Relaxed structures: monolayer ZrSe2 on RuO2(110)

The learned potential PET-MAD placed the sheet on the contact. DFT then relaxed the sheet and the contact's outer planes.

The sheet on a slab of the contact (O60Ru30Se16Zr8), relaxed in r2SCAN+rVV10:
114
Lattice="0 6.5685 0 -15.1692 0 0 0 0 28.2405" pbc="T T F"
O -12.135 0 7.046
O -9.101 0 7.046
O -6.068 0 7.046
O -3.034 0 7.046
O 0 0 7.046
O -13.652 2.006 8.078
O -10.618 2.006 8.078
O -7.585 2.006 8.078
O -4.551 2.006 8.078
O -1.517 2.006 8.078
O -13.652 4.562 8.078
O -10.618 4.562 8.078
O -7.585 4.562 8.078
O -4.551 4.562 8.078
O -1.517 4.562 8.078
Ru -13.652 0 8.154
Ru -10.618 0 8.154
Ru -7.585 0 8.154
Ru -4.551 0 8.154
Ru -1.517 0 8.154
Ru -12.135 3.284 8.154
Ru -9.101 3.284 8.154
Ru -6.068 3.284 8.154
Ru -3.034 3.284 8.154
Ru 0 3.284 8.154
O -12.135 0 9.444
O -9.101 0 9.444
O -6.068 0 9.444
O -3.034 0 9.444
O 0 0 9.444
O -12.135 3.284 10.05
O -9.101 3.284 10.05
O -6.068 3.284 10.05
O -3.034 3.284 10.05
O 0 3.284 10.05
Ru -12.135 0 11.323
Ru -9.101 0 11.323
Ru -6.068 0 11.323
Ru -3.034 0 11.323
Ru 0 0 11.323
O -13.652 1.278 11.328
O -10.618 1.278 11.328
O -7.585 1.278 11.328
O -4.551 1.278 11.328
O -1.517 1.278 11.328
Ru -13.652 3.284 11.323
Ru -10.618 3.284 11.323
Ru -7.585 3.284 11.323
Ru -4.551 3.284 11.323
Ru -1.517 3.284 11.323
O -13.652 5.29 11.328
O -10.618 5.29 11.328
O -7.585 5.29 11.328
O -4.551 5.29 11.328
O -1.517 5.29 11.328
O -12.135 3.284 12.56
O -9.101 3.284 12.56
O -6.068 3.284 12.56
O -3.034 3.284 12.56
O 0 3.284 12.56
O -12.135 0 13.254
O -9.101 0 13.254
O -6.068 0 13.254
O -3.034 0 13.254
O 0 0 13.254
Ru -15.167 3.287 14.422
Ru -12.133 3.29 14.412
Ru -9.114 3.287 14.422
Ru -6.057 3.279 14.422
Ru -3.031 3.28 14.414
Ru -7.589 0 14.547
O -13.642 2.023 14.533
O -10.635 2.012 14.536
O -7.587 2.025 14.541
O -1.52 2.01 14.546
O -7.585 4.539 14.542
O -4.534 4.55 14.548
O -1.521 4.55 14.538
Ru -13.597 0.003 14.583
Ru -10.692 0.007 14.598
Ru -1.553 0.004 14.572
O -4.531 1.999 14.566
O -13.64 4.56 14.557
O -10.637 4.573 14.566
Ru -4.479 6.563 14.601
O -15.161 0.006 15.593
O -9.123 0.01 15.627
O -6.05 6.541 15.612
O -12.144 0.101 15.844
O -3.019 6.492 15.825
Se -14.121 1.736 17.992
Se -10.275 1.735 17.992
Se -6.492 1.74 18.016
Se -2.726 1.749 18.029
Se -12.198 4.91 18.022
Se -8.391 4.957 18.038
Se -0.835 4.966 18.045
Se -4.611 4.98 18.068
Zr -12.197 0.609 19.482
Zr -8.402 0.613 19.552
Zr -4.611 0.623 19.586
Zr -0.823 0.619 19.563
Zr -14.095 3.898 19.624
Zr -10.299 3.894 19.623
Zr -6.506 3.905 19.641
Zr -2.717 3.911 19.649
Se -12.196 2.746 21.144
Se -14.071 6.11 21.115
Se -10.318 6.108 21.111
Se -8.409 2.773 21.172
Se -4.615 2.789 21.194
Se -0.812 2.78 21.181
Se -6.519 6.112 21.154
Se -2.708 6.117 21.163

The sheet on a slab of the contact (O80Ru40Se16Zr8), relaxed in r2SCAN+rVV10:
144
Lattice="0 6.5685 0 -15.1692 0 0 0 0 31.4319" pbc="T T F"
O -12.135 3.284 7.055
O -9.101 3.284 7.055
O -6.068 3.284 7.055
O -3.034 3.284 7.055
O 0 3.284 7.055
O -13.652 1.278 8.087
O -10.618 1.278 8.087
O -7.585 1.278 8.087
O -4.551 1.278 8.087
O -1.517 1.278 8.087
O -13.652 5.29 8.087
O -10.618 5.29 8.087
O -7.585 5.29 8.087
O -4.551 5.29 8.087
O -1.517 5.29 8.087
Ru -12.135 0 8.167
Ru -9.101 0 8.167
Ru -6.068 0 8.167
Ru -3.034 0 8.167
Ru 0 0 8.167
Ru -13.652 3.284 8.167
Ru -10.618 3.284 8.167
Ru -7.585 3.284 8.167
Ru -4.551 3.284 8.167
Ru -1.517 3.284 8.167
O -12.135 3.284 9.45
O -9.101 3.284 9.45
O -6.068 3.284 9.45
O -3.034 3.284 9.45
O 0 3.284 9.45
O -12.135 0 10.06
O -9.101 0 10.06
O -6.068 0 10.06
O -3.034 0 10.06
O 0 0 10.06
Ru -13.652 0 11.333
Ru -10.618 0 11.333
Ru -7.585 0 11.333
Ru -4.551 0 11.333
Ru -1.517 0 11.333
O -13.652 2.006 11.339
O -10.618 2.006 11.339
O -7.585 2.006 11.339
O -4.551 2.006 11.339
O -1.517 2.006 11.339
Ru -12.135 3.284 11.333
Ru -9.101 3.284 11.333
Ru -6.068 3.284 11.333
Ru -3.034 3.284 11.333
Ru 0 3.284 11.333
O -13.652 4.562 11.339
O -10.618 4.562 11.339
O -7.585 4.562 11.339
O -4.551 4.562 11.339
O -1.517 4.562 11.339
O -12.135 0 12.584
O -9.101 0 12.584
O -6.068 0 12.584
O -3.034 0 12.584
O 0 0 12.584
O -12.135 3.284 13.268
O -9.101 3.284 13.268
O -6.068 3.284 13.268
O -3.034 3.284 13.268
O 0 3.284 13.268
Ru -12.135 0 14.516
Ru -9.101 0 14.516
Ru -6.068 0 14.516
Ru -3.034 0 14.516
Ru 0 0 14.516
O -13.652 1.278 14.515
O -10.618 1.278 14.515
O -7.585 1.278 14.515
O -4.551 1.278 14.515
O -1.517 1.278 14.515
Ru -13.652 3.284 14.516
Ru -10.618 3.284 14.516
Ru -7.585 3.284 14.516
Ru -4.551 3.284 14.516
Ru -1.517 3.284 14.516
O -13.652 5.29 14.515
O -10.618 5.29 14.515
O -7.585 5.29 14.515
O -4.551 5.29 14.515
O -1.517 5.29 14.515
O -12.135 3.284 15.754
O -9.101 3.284 15.754
O -6.068 3.284 15.754
O -3.034 3.284 15.754
O 0 3.284 15.754
O -12.135 0 16.44
O -9.101 0 16.44
O -6.068 0 16.44
O -3.034 0 16.44
O 0 0 16.44
Ru -15.165 3.28 17.602
Ru -12.132 3.286 17.61
Ru -9.102 3.29 17.599
Ru -6.078 3.287 17.609
Ru -3.026 3.279 17.61
Ru -4.559 0 17.728
O -13.653 2.012 17.734
O -10.608 2.022 17.721
O -7.601 2.017 17.728
O -4.555 2.023 17.727
O -4.553 4.541 17.727
O -1.501 4.546 17.739
O -13.654 4.55 17.727
O -10.606 4.561 17.745
Ru -13.683 0.003 17.757
Ru -10.561 0.004 17.77
Ru -7.659 0.007 17.789
O -1.498 2.005 17.758
O -7.604 4.568 17.757
Ru -1.448 6.564 17.788
O -12.125 0.006 18.784
O -6.091 0.01 18.818
O -3.018 6.542 18.798
O -9.108 0.1 19.035
O -15.156 6.499 19.002
Se -11.084 1.744 21.181
Se -7.241 1.743 21.181
Se -3.458 1.748 21.201
Se -14.859 1.757 21.215
Se -9.162 4.918 21.213
Se -12.968 4.973 21.233
Se -5.357 4.964 21.226
Se -1.575 4.987 21.254
Zr -12.957 0.627 22.749
Zr -9.162 0.616 22.673
Zr -5.367 0.62 22.738
Zr -1.576 0.631 22.771
Zr -14.851 3.919 22.836
Zr -11.06 3.905 22.813
Zr -7.264 3.901 22.813
Zr -3.471 3.913 22.827
Se -9.161 2.755 24.335
Se -14.843 6.126 24.349
Se -11.037 6.118 24.304
Se -7.281 6.116 24.3
Se -3.483 6.12 24.34
Se -12.947 2.787 24.368
Se -5.373 2.78 24.36
Se -1.579 2.796 24.38
